Relaxed structures: Zr3IrGa5

Films of Zr3IrGa5 with (10-10) faces were cut to different thicknesses. Each has the bulk's composition, and bare surfaces. Indices refer to the conventional cell of the ordered crystal (P-62m). The in-plane lattice was held at the bulk's, and all atoms relaxed.

Zr3IrGa5 (P-62m), relaxed in PBEsol:
{"group": "P-62m", "cell": {"a": 6.635, "c": 4.01}, "sites": [["Ga", "2d", "1/3", "2/3", 0.5], ["Ga", "3g", 0, 0.7528, 0.5], ["Ir", "1a", 0, 0, 0], ["Zr", "3f", 0, 0.4108, 0]]}

The (10-10) surface of Zr3IrGa5 (P-62m), 5.7 Å film, relaxed in r2SCAN:
9
Lattice="6.6718 0 0 0 4.0447 0 0 0 17.7218" pbc="T T F"
Zr 4.691 0 6.635
Ga 6.617 2.022 6.772
Ga 2.518 2.022 7.44
Zr 0.59 0 8.861
Ir 3.374 0 8.861
Ga 5.078 2.022 8.861
Ga 2.518 2.022 10.282
Ga 6.617 2.022 10.95
Zr 4.691 0 11.087

The (10-10) surface of Zr3IrGa5 (P-62m), 5.7 Å film, relaxed in PBEsol:
9
Lattice="6.6352 0 0 0 4.0097 0 0 0 17.7218" pbc="T T F"
Zr 4.661 0 6.644
Ga 6.588 2.005 6.772
Ga 2.5 2.005 7.437
Zr 0.581 0 8.861
Ir 3.359 0 8.861
Ga 5.055 2.005 8.861
Ga 2.5 2.005 10.284
Ga 6.588 2.005 10.949
Zr 4.661 0 11.078

The (10-10) surface of Zr3IrGa5 (P-62m), 11.5 Å film, relaxed in r2SCAN:
18
Lattice="6.6718 0 0 0 4.0447 0 0 0 23.4681" pbc="T T F"
Zr 4.614 0 6.666
Ga 6.568 2.022 6.735
Ga 2.544 2.022 7.343
Zr 0.597 0 8.727
Ga 5.023 2.022 8.855
Ir 3.34 0 8.953
Ga 2.542 2.022 10.25
Ga 0.029 2.022 10.735
Zr 4.766 0 11.285
Zr 1.43 0 12.183
Ga 3.365 2.022 12.733
Ga 5.878 2.022 13.218
Ir 0.004 0 14.515
Ga 1.687 2.022 14.613
Zr 3.933 0 14.741
Ga 5.88 2.022 16.125
Ga 3.232 2.022 16.733
Zr 1.278 0 16.802

The (10-10) surface of Zr3IrGa5 (P-62m), 11.5 Å film, relaxed in PBEsol:
18
Lattice="6.6352 0 0 0 4.0097 0 0 0 23.4681" pbc="T T F"
Zr 4.601 0 6.696
Ga 6.546 2.005 6.762
Ga 2.528 2.005 7.365
Zr 0.588 0 8.759
Ga 5 2.005 8.865
Ir 3.321 0 8.959
Ga 2.518 2.005 10.267
Ga 0.024 2.005 10.744
Zr 4.733 0 11.28
Zr 1.415 0 12.188
Ga 3.341 2.005 12.724
Ga 5.836 2.005 13.201
Ir 0.003 0 14.509
Ga 1.682 2.005 14.603
Zr 3.906 0 14.709
Ga 5.846 2.005 16.104
Ga 3.228 2.005 16.706
Zr 1.283 0 16.772

The (10-10) surface of Zr3IrGa5 (P-62m), 17.2 Å film, relaxed in r2SCAN:
27
Lattice="6.6718 0 0 0 4.0447 0 0 0 29.2144" pbc="T T F"
Zr 4.612 0 6.629
Ga 6.56 2.022 6.718
Ga 2.532 2.022 7.315
Zr 0.588 0 8.72
Ga 5.01 2.022 8.825
Ir 3.32 0 8.906
Ga 2.514 2.022 10.226
Ga 0.008 2.022 10.728
Zr 4.714 0 11.203
Zr 1.405 0 12.204
Ga 3.362 2.022 12.684
Ga 5.892 2.022 13.18
Ir 0.047 0 14.607
Zr 3.98 0 14.607
Ga 1.676 2.022 14.607
Ga 5.892 2.022 16.034
Ga 3.362 2.022 16.531
Zr 1.405 0 17.01
Zr 4.714 0 18.012
Ga 0.008 2.022 18.486
Ga 2.514 2.022 18.989
Ir 3.32 0 20.309
Ga 5.01 2.022 20.389
Zr 0.588 0 20.495
Ga 2.532 2.022 21.899
Ga 6.56 2.022 22.496
Zr 4.612 0 22.585

The (10-10) surface of Zr3IrGa5 (P-62m), 17.2 Å film, relaxed in PBEsol:
27
Lattice="6.6352 0 0 0 4.0097 0 0 0 29.2144" pbc="T T F"
Zr 4.599 0 6.676
Ga 6.539 2.005 6.758
Ga 2.518 2.005 7.352
Zr 0.579 0 8.768
Ir 3.305 0 8.932
Ga 4.989 2.005 8.85
Ga 2.495 2.005 10.258
Ga 0.005 2.005 10.751
Zr 4.688 0 11.226
Zr 1.395 0 12.217
Ga 3.339 2.005 12.694
Ga 5.85 2.005 13.183
Ir 0.04 0 14.607
Zr 3.947 0 14.607
Ga 1.667 2.005 14.607
Ga 5.85 2.005 16.031
Ga 3.339 2.005 16.521
Zr 1.395 0 16.997
Zr 4.688 0 17.988
Ga 0.005 2.005 18.464
Ga 2.495 2.005 18.957
Ir 3.305 0 20.282
Zr 0.579 0 20.447
Ga 4.989 2.005 20.364
Ga 2.518 2.005 21.862
Zr 4.599 0 22.538
Ga 6.539 2.005 22.456

The (10-10) surface of Zr3IrGa5 (P-62m), 23.0 Å film, relaxed in r2SCAN:
36
Lattice="6.6718 0 0 0 4.0447 0 0 0 34.9607" pbc="T T F"
Zr 4.604 0 6.613
Ga 6.557 2.022 6.701
Ga 2.529 2.022 7.3
Zr 0.583 0 8.703
Ga 5.004 2.022 8.81
Ir 3.318 0 8.893
Ga 2.515 2.022 10.209
Ga 0.006 2.022 10.708
Zr 4.716 0 11.199
Zr 1.405 0 12.178
Ga 3.353 2.022 12.673
Ga 5.878 2.022 13.153
Ir 0.025 0 14.569
Zr 3.959 0 14.596
Ga 1.662 2.022 14.59
Ga 5.869 2.022 16.007
Ga 3.352 2.022 16.524
Zr 1.376 0 16.947
Zr 4.712 0 18.014
Ga 0.016 2.022 18.437
Ga 2.533 2.022 18.954
Zr 0.623 0 20.364
Ir 3.36 0 20.392
Ga 4.998 2.022 20.371
Ga 2.542 2.022 21.808
Ga 0.017 2.022 22.288
Zr 4.74 0 22.782
Zr 1.38 0 23.761
Ga 3.342 2.022 24.253
Ga 5.851 2.022 24.751
Ir 6.654 0 26.067
Ga 1.668 2.022 26.151
Zr 3.919 0 26.258
Ga 5.865 2.022 27.66
Zr 1.269 0 28.347
Ga 3.221 2.022 28.26

The (10-10) surface of Zr3IrGa5 (P-62m), 23.0 Å film, relaxed in PBEsol:
36
Lattice="6.6352 0 0 0 4.0097 0 0 0 34.9607" pbc="T T F"
Zr 4.595 0 6.68
Ga 6.539 2.005 6.759
Ga 2.518 2.005 7.355
Zr 0.576 0 8.768
Ir 3.305 0 8.937
Ga 4.987 2.005 8.855
Ga 2.497 2.005 10.259
Ga 0.006 2.005 10.749
Zr 4.692 0 11.24
Zr 1.396 0 12.212
Ga 3.331 2.005 12.7
Ga 5.838 2.005 13.175
Ir 0.018 0 14.59
Zr 3.926 0 14.613
Ga 1.653 2.005 14.606
Ga 5.828 2.005 16.021
Ga 3.328 2.005 16.528
Zr 1.367 0 16.959
Zr 4.685 0 18.001
Ga 0.01 2.005 18.432
Ga 2.51 2.005 18.94
Zr 0.608 0 20.348
Ir 3.336 0 20.371
Ga 4.971 2.005 20.355
Ga 2.52 2.005 21.785
Ga 0.013 2.005 22.261
Zr 4.714 0 22.749
Zr 1.374 0 23.721
Ga 3.323 2.005 24.212
Ga 5.815 2.005 24.702
Ir 6.623 0 26.023
Ga 1.669 2.005 26.106
Zr 3.894 0 26.193
Ga 5.836 2.005 27.606
Ga 3.221 2.005 28.202
Zr 1.277 0 28.281
